Relaxed structures: F-43m BeS(111)B on P-3m1 La2O3(0001)

4 cells of BeS(111)B on 3 of La2O3(0001), with [1-10] along [1-100]; the film is strained by −1.2% and −1.2% in the plane and +0.5% along its normal. The learned potential PET-MAD placed the film on the substrate, for up to three pairs of terminations. DFT then relaxed up to 6 Å on each side of the interface, with the rest of the substrate held and the rest of the film rigid, and the same atoms of each slab alone.

The interface (32 Be, 18 La, 27 O and 32 S atoms), relaxed in r2SCAN+rVV10:
109
Lattice="0 6.7967 0 -5.8861 -3.3984 0 0 0 53.76" pbc="T T F"
O -3.925 2.262 7.391
O -0.001 2.262 7.391
O -1.963 5.66 7.391
La -1.965 1.127 8.019
La -3.927 4.525 8.019
La -0.003 4.525 8.019
O -5.883 -3.392 9.554
O -3.922 0.007 9.554
O -1.959 3.405 9.554
La -1.965 -1.135 11.049
La -3.927 2.263 11.049
La -0.003 2.263 11.049
O -3.922 -2.265 11.722
O -5.884 1.134 11.722
O -1.96 1.134 11.722
O -1.962 -1.133 13.488
O -3.924 2.266 13.488
O 0 2.266 13.488
La -3.924 -2.266 14.146
La -1.962 1.133 14.146
La 0 4.531 14.146
O -3.924 0 15.636
O 0 0 15.636
O -1.962 3.398 15.636
La -1.962 -1.133 17.127
La -3.924 2.266 17.127
La 0 2.266 17.127
O -3.924 -2.266 17.785
O -1.962 1.133 17.785
O 0 4.531 17.785
O -5.835 -1.158 19.586
O -3.927 2.324 19.585
O -2.012 5.634 19.586
La -1.962 1.134 20.217
La -0.001 4.533 20.242
La -3.924 -2.265 20.272
O -0.299 -0.158 21.767
O -3.915 0.342 21.771
O -1.675 3.224 21.768
O -3.926 -2.262 22.913
La -1.975 -1.038 23.23
La -3.843 2.234 23.232
La -0.072 2.217 23.233
O -1.962 1.138 23.884
O -0.003 4.538 24.01
Be -0.004 4.542 25.493
S -3.929 -2.249 26.374
S -3.992 1.164 26.576
S -0.942 2.895 26.577
S -0.967 6.182 26.576
Be -5.812 -2.259 27.218
Be -2.995 -0.615 27.219
Be -2.981 2.921 27.22
Be -0.005 4.547 27.586
S -2.953 -0.552 29.365
S 0 1.146 29.364
S -2.948 2.856 29.365
S -0.005 4.548 29.566
Be -4.892 -0.584 30.137
Be -1.967 1.15 30.097
Be -4.889 2.882 30.138
Be -2.006 4.551 30.138
S -4.91 -0.548 32.232
S -1.967 1.151 32.232
S -4.91 2.85 32.232
S -1.967 4.549 32.232
Be -3.929 -2.248 32.948
Be -0.986 -0.548 32.948
Be -3.929 1.151 32.948
Be -0.986 2.85 32.948
S -3.929 -2.248 35.056
S -0.986 -0.548 35.056
S -3.929 1.151 35.056
S -0.986 2.85 35.056
Be -2.948 -0.548 35.771
Be -0.005 1.151 35.771
Be -2.948 2.85 35.771
Be -0.005 4.549 35.771
S -2.948 -0.549 37.879
S -0.005 1.151 37.879
S -2.948 2.85 37.879
S -0.005 4.549 37.879
Be -4.91 -0.548 38.594
Be -1.967 1.151 38.594
Be -4.91 2.85 38.594
Be -1.967 4.549 38.594
S -4.91 -0.548 40.702
S -1.967 1.151 40.702
S -4.91 2.85 40.702
S -1.967 4.549 40.702
Be -3.929 -2.248 41.418
Be -0.986 -0.548 41.418
Be -3.929 1.151 41.418
Be -0.986 2.85 41.418
S -3.926 -2.25 43.515
S -0.991 -0.556 43.515
S -3.931 1.148 43.514
S -0.991 2.853 43.515
Be -0.007 1.149 44.168
Be -2.948 -0.555 44.263
Be -2.949 2.85 44.262
Be -0.011 4.546 44.262
S -0.006 1.15 46.341
S -2.907 -0.624 46.365
S -2.908 2.927 46.363
S -0.1 4.548 46.365
Be -4.861 -0.454 46.454
Be -2.077 1.152 46.452
Be -4.861 2.756 46.454

The strained slab of F-43m BeS(111)B alone (32 Be and 32 S atoms), relaxed in r2SCAN+rVV10:
64
Lattice="0 6.7967 0 -5.8861 -3.3984 0 0 0 33.6" pbc="T T F"
Be -4.916 2.855 6.62
S -3.95 -2.268 7.051
S -0.962 -0.542 7.051
S -3.95 1.182 7.051
S -0.992 2.856 7.052
Be -2.954 -0.543 7.807
Be -0.067 1.255 7.88
Be -2.841 2.856 7.88
Be -0.067 4.457 7.88
S -2.952 -0.541 9.904
S -0.01 1.159 9.967
S -2.952 2.857 9.967
S -0.01 4.556 9.967
Be -4.918 -0.541 10.664
Be -1.97 1.161 10.664
Be -4.914 2.858 10.667
Be -1.97 4.554 10.664
S -4.912 -0.539 12.766
S -1.969 1.16 12.766
S -4.912 2.859 12.766
S -1.969 4.558 12.766
Be -3.931 -2.238 13.482
Be -0.988 -0.539 13.482
Be -3.931 1.16 13.482
Be -0.988 2.859 13.482
S -3.932 -2.238 15.589
S -0.988 -0.539 15.589
S -3.932 1.16 15.589
S -0.988 2.859 15.589
Be -2.95 -0.539 16.305
Be -0.007 1.16 16.305
Be -2.95 2.859 16.305
Be -0.007 4.558 16.305
S -2.95 -0.539 18.413
S -0.007 1.16 18.413
S -2.95 2.859 18.413
S -0.007 4.558 18.413
Be -4.912 -0.539 19.128
Be -1.969 1.16 19.128
Be -4.912 2.859 19.128
Be -1.969 4.558 19.128
S -4.912 -0.539 21.236
S -1.969 1.16 21.236
S -4.912 2.859 21.236
S -1.969 4.558 21.236
Be -3.931 -2.238 21.951
Be -0.988 -0.539 21.951
Be -3.931 1.16 21.951
Be -0.988 2.859 21.951
S -3.928 -2.241 24.049
S -0.993 -0.546 24.049
S -3.933 1.157 24.048
S -0.993 2.862 24.049
Be -0.009 1.158 24.701
Be -2.95 -0.546 24.797
Be -2.952 2.859 24.796
Be -0.014 4.556 24.796
S -2.909 -0.614 26.898
S -0.008 1.16 26.875
S -2.91 2.936 26.897
S -0.102 4.557 26.898
Be -4.863 -0.445 26.988
Be -2.079 1.161 26.986
Be -4.863 2.765 26.988

The interface (32 Be, 18 La, 27 O and 32 S atoms), relaxed in r2SCAN+rVV10:
109
Lattice="0 6.7967 0 -5.8861 -3.3984 0 0 0 56" pbc="T T F"
O -3.925 2.262 7.235
O -0.001 2.262 7.235
O -1.963 5.66 7.235
La -1.965 1.127 7.863
La -3.927 4.525 7.863
La -0.003 4.525 7.863
O -5.883 -3.392 9.398
O -3.922 0.007 9.398
O -1.959 3.405 9.398
La -1.965 -1.135 10.892
La -3.927 2.263 10.892
La -0.003 2.263 10.892
O -3.922 -2.265 11.566
O -5.884 1.134 11.566
O -1.96 1.134 11.566
O -1.962 -1.133 13.331
O -3.924 2.266 13.331
O 0 2.266 13.331
La -3.924 -2.266 13.99
La -1.962 1.133 13.99
La 0 4.531 13.99
O -3.924 0 15.48
O 0 0 15.48
O -1.962 3.398 15.48
La -1.962 -1.133 16.971
La -3.924 2.266 16.971
La 0 2.266 16.971
O -3.924 -2.266 17.629
O -1.962 1.133 17.629
O 0 4.531 17.629
O -5.843 -1.094 19.422
O -3.978 2.285 19.422
O -1.951 5.608 19.422
La -1.962 1.134 20.048
La -3.924 -2.265 20.083
La 0 4.532 20.098
O -3.721 0.057 21.564
O -0.148 0.149 21.564
O -2.014 3.197 21.564
La -1.972 -1.061 23.049
La -3.858 2.242 23.048
La -0.054 2.223 23.048
O 0.001 4.533 23.318
O -3.923 -2.264 23.507
O -1.961 1.135 24.009
S -4.892 -0.583 26.1
S -4.886 2.862 26.1
S -1.986 4.544 26.1
Be -3.921 -2.257 26.87
Be -4.306 1.139 26.917
Be -0.787 3.176 26.917
Be -0.783 5.907 26.917
S -3.921 -2.257 28.987
S -0.984 -0.539 28.958
S -3.902 1.138 28.958
S -0.99 2.827 28.958
Be -5.865 -2.254 29.673
Be -2.947 -0.574 29.673
Be -5.883 1.142 29.678
Be -2.951 2.856 29.673
S -5.883 -2.256 31.784
S -2.94 -0.557 31.784
S -5.883 1.143 31.784
S -2.94 2.842 31.784
Be -4.902 -0.557 32.5
Be -1.958 1.142 32.5
Be -4.902 2.842 32.5
Be -1.958 4.541 32.5
S -4.902 -0.557 34.607
S -1.959 1.143 34.607
S -4.902 2.842 34.607
S -1.959 4.541 34.607
Be -3.92 -2.256 35.323
Be -0.977 -0.557 35.323
Be -3.92 1.143 35.323
Be -0.977 2.842 35.323
S -3.921 -2.256 37.431
S -0.978 -0.557 37.431
S -3.921 1.143 37.431
S -0.978 2.842 37.431
Be -5.883 -2.256 38.146
Be -2.939 -0.557 38.146
Be -5.883 1.143 38.146
Be -2.939 2.842 38.146
S -5.883 -2.256 40.254
S -2.94 -0.557 40.254
S -5.883 1.143 40.254
S -2.94 2.842 40.254
Be -4.902 -0.557 40.97
Be -1.958 1.142 40.97
Be -4.902 2.842 40.97
Be -1.958 4.541 40.97
S -4.902 -0.56 43.094
S -1.96 1.144 43.088
S -4.9 2.84 43.091
S -1.961 4.535 43.092
Be -3.922 -2.259 43.751
Be -0.979 -0.559 43.757
Be -3.925 1.141 43.767
Be -0.976 2.841 43.774
S -3.973 1.135 45.922
S -0.956 2.877 45.938
S -0.96 6.198 45.899
S -3.922 -2.262 45.993
Be -2.914 -0.515 46.222
Be -0.053 1.134 46.231
Be -2.917 2.788 46.232
Be -0.004 4.562 46.945
S -0.007 4.671 48.817

The strained slab of F-43m BeS(111)B alone (32 Be and 32 S atoms), relaxed in r2SCAN+rVV10:
64
Lattice="0 6.7967 0 -5.8861 -3.3984 0 0 0 35.84" pbc="T T F"
S -4.889 -0.573 6.548
S -4.89 2.867 6.548
S -1.983 4.545 6.548
Be -3.921 -2.252 7.343
Be -4.34 1.147 7.394
Be -0.768 3.209 7.394
Be -0.768 5.881 7.394
S -0.986 -0.537 9.43
S -3.902 1.148 9.43
S -0.986 2.831 9.43
S -3.92 -2.251 9.459
Be -5.862 -2.251 10.143
Be -2.949 -0.569 10.143
Be -2.949 2.864 10.143
Be -5.882 1.147 10.152
S -5.88 -2.25 12.254
S -2.938 -0.551 12.254
S -5.88 1.149 12.254
S -2.938 2.848 12.254
Be -4.899 -0.551 12.969
Be -1.956 1.149 12.969
Be -4.899 2.848 12.969
Be -1.956 4.547 12.969
S -4.899 -0.551 15.077
S -1.956 1.149 15.077
S -4.899 2.848 15.077
S -1.956 4.547 15.077
Be -3.918 -2.25 15.793
Be -0.975 -0.551 15.793
Be -3.918 1.149 15.793
Be -0.975 2.848 15.793
S -3.919 -2.25 17.9
S -0.975 -0.551 17.9
S -3.919 1.149 17.9
S -0.975 2.848 17.9
Be -5.88 -2.25 18.616
Be -2.937 -0.551 18.616
Be -5.88 1.149 18.616
Be -2.937 2.848 18.616
S -5.88 -2.25 20.723
S -2.938 -0.551 20.723
S -5.88 1.149 20.723
S -2.938 2.848 20.723
Be -4.899 -0.551 21.439
Be -1.956 1.149 21.439
Be -4.899 2.848 21.439
Be -1.956 4.547 21.439
S -4.9 -0.554 23.564
S -1.958 1.15 23.557
S -4.898 2.846 23.561
S -1.958 4.541 23.562
Be -3.92 -2.252 24.22
Be -0.977 -0.553 24.227
Be -3.922 1.147 24.237
Be -0.974 2.847 24.244
S -3.97 1.141 26.391
S -0.954 2.883 26.408
S -0.958 6.204 26.369
S -3.92 -2.256 26.462
Be -2.912 -0.509 26.692
Be -0.051 1.14 26.7
Be -2.915 2.794 26.702
Be -0.002 4.568 27.415
S -0.005 4.677 29.286
